Relaxed surfaces of GaTe5La6 (P-3m1)

Miller indices refer to the conventional cell with roughly a = 4.5 Å, c = 22.4 Å. A slab's termination, or an adsorbate's site, needn't be the most stable one. Unless it was free, the lattice is the bulk crystal's, which may come from another functional.

A (01-14) slab (3 Ga, 18 La and 15 Te atoms), relaxed in RPBE:
36
Lattice="4.5789 0 0 0 27.9049 0 0 0 22.3116" pbc="T T F"
Te 2.289 2.498 7.684
Te 2.289 7.142 7.67
Te 2.289 11.78 7.685
Te 2.289 16.431 7.72
Te 2.289 25.764 7.73
La 0 18.842 8.021
Ga 2.289 21.037 7.995
La 0 0.179 8.06
La 0 4.824 8.087
La 0 9.456 8.089
La 0 14.112 8.086
La 0 23.309 8.109
La 2.289 2.474 11.139
La 2.289 7.119 11.149
Te 0 0.106 11.151
Te 0 4.791 11.159
Te 0 9.444 11.156
La 2.289 11.77 11.163
Te 0 14.098 11.152
La 2.289 16.415 11.172
Te 0 18.783 11.16
La 2.289 21.237 11.152
Ga 0 23.397 11.156
La 2.289 25.557 11.159
La 0 4.777 14.225
La 0 9.433 14.222
La 0 14.064 14.224
La 0 23.485 14.203
La 0 0.047 14.29
La 0 18.71 14.252
Ga 2.289 25.757 14.316
Te 2.289 2.458 14.592
Te 2.289 7.109 14.626
Te 2.289 11.747 14.641
Te 2.289 16.391 14.628
Te 2.289 21.03 14.581

A (01-14) slab with H added as an adsorbate (6 Ga, 1 H, 36 La and 30 Te atoms), relaxed in RPBE with the first 48 atoms held:
73
Lattice="9.1577 0 0 0 27.9049 0 0 0 22.3116" pbc="T T F"
Te 2.289 2.498 6.434
Te 6.868 2.498 6.434
Te 2.289 7.142 6.42
Te 6.868 7.142 6.42
Te 2.289 11.78 6.435
Te 6.868 11.78 6.435
Te 2.289 16.431 6.47
Te 6.868 16.431 6.47
Te 2.289 25.764 6.48
Te 6.868 25.764 6.48
Ga 2.289 21.037 6.745
Ga 6.868 21.037 6.745
La 0 0.179 6.81
La 4.579 0.179 6.81
La 0 4.824 6.837
La 4.579 4.824 6.837
La 0 9.456 6.839
La 4.579 9.456 6.839
La 0 14.112 6.836
La 4.579 14.112 6.836
La 0 18.842 6.771
La 4.579 18.842 6.771
La 0 23.309 6.859
La 4.579 23.309 6.859
Te 0 0.106 9.901
Te 4.579 0.106 9.901
La 2.289 2.474 9.889
La 6.868 2.474 9.889
Te 0 4.791 9.909
Te 4.579 4.791 9.909
La 2.289 7.119 9.899
La 6.868 7.119 9.899
Te 0 9.444 9.906
Te 4.579 9.444 9.906
La 2.289 11.77 9.913
La 6.868 11.77 9.913
Te 0 14.098 9.902
Te 4.579 14.098 9.902
La 2.289 16.415 9.922
La 6.868 16.415 9.922
Te 0 18.783 9.91
Te 4.579 18.783 9.91
La 2.289 21.237 9.902
La 6.868 21.237 9.902
Ga 0 23.397 9.906
Ga 4.579 23.397 9.906
La 2.289 25.557 9.909
La 6.868 25.557 9.909
La 4.595 0.084 13.038
La 0.004 4.782 12.978
La 4.583 4.76 12.978
La 0.003 9.432 12.978
La 4.582 9.435 12.978
La 0.003 14.064 12.977
La 4.583 14.06 12.977
La 0.004 18.697 13.003
La 4.584 18.712 13.002
La 4.596 23.437 12.956
La 0.026 23.561 12.968
Ga 6.758 25.751 13.017
Ga 2.376 25.741 13.13
La 0.015 27.827 13.07
Te 2.27 2.442 13.329
Te 6.905 2.444 13.332
Te 2.282 21.024 13.325
Te 6.893 21.023 13.337
Te 2.297 7.103 13.371
Te 6.867 7.104 13.372
Te 2.291 11.745 13.388
Te 6.873 11.745 13.388
Te 2.297 16.389 13.377
Te 6.869 16.389 13.379
H 0.713 25.703 13.869

A (01-14) slab with H added as an adsorbate (6 Ga, 1 H, 36 La and 30 Te atoms), relaxed in RPBE with the first 48 atoms held:
73
Lattice="9.1577 0 0 0 27.9049 0 0 0 22.3116" pbc="T T F"
Te 2.289 2.498 6.434
Te 6.868 2.498 6.434
Te 2.289 7.142 6.42
Te 6.868 7.142 6.42
Te 2.289 11.78 6.435
Te 6.868 11.78 6.435
Te 2.289 16.431 6.47
Te 6.868 16.431 6.47
Te 2.289 25.764 6.48
Te 6.868 25.764 6.48
Ga 2.289 21.037 6.745
Ga 6.868 21.037 6.745
La 0 0.179 6.81
La 4.579 0.179 6.81
La 0 4.824 6.837
La 4.579 4.824 6.837
La 0 9.456 6.839
La 4.579 9.456 6.839
La 0 14.112 6.836
La 4.579 14.112 6.836
La 0 18.842 6.771
La 4.579 18.842 6.771
La 0 23.309 6.859
La 4.579 23.309 6.859
Te 0 0.106 9.901
Te 4.579 0.106 9.901
La 2.289 2.474 9.889
La 6.868 2.474 9.889
Te 0 4.791 9.909
Te 4.579 4.791 9.909
La 2.289 7.119 9.899
La 6.868 7.119 9.899
Te 0 9.444 9.906
Te 4.579 9.444 9.906
La 2.289 11.77 9.913
La 6.868 11.77 9.913
Te 0 14.098 9.902
Te 4.579 14.098 9.902
La 2.289 16.415 9.922
La 6.868 16.415 9.922
Te 0 18.783 9.91
Te 4.579 18.783 9.91
La 2.289 21.237 9.902
La 6.868 21.237 9.902
Ga 0 23.397 9.906
Ga 4.579 23.397 9.906
La 2.289 25.557 9.909
La 6.868 25.557 9.909
La 4.579 0.086 13.044
La 0 4.793 12.978
La 4.579 4.771 12.978
La 0 9.437 12.979
La 4.579 9.439 12.979
La 0 14.063 12.977
La 4.579 14.06 12.977
La 0 18.691 13.003
La 4.579 18.706 13.003
La 4.579 23.437 12.958
La 0 23.531 12.967
Ga 2.341 25.747 13.092
Ga 6.817 25.747 13.092
La 0 27.867 13.067
Te 2.268 2.454 13.33
Te 6.89 2.454 13.33
Te 2.279 21.016 13.334
Te 6.879 21.016 13.334
Te 2.293 7.11 13.373
Te 6.865 7.11 13.373
Te 2.288 11.747 13.39
Te 6.869 11.747 13.39
Te 2.292 16.386 13.38
Te 6.865 16.386 13.38
H 0 25.701 13.796
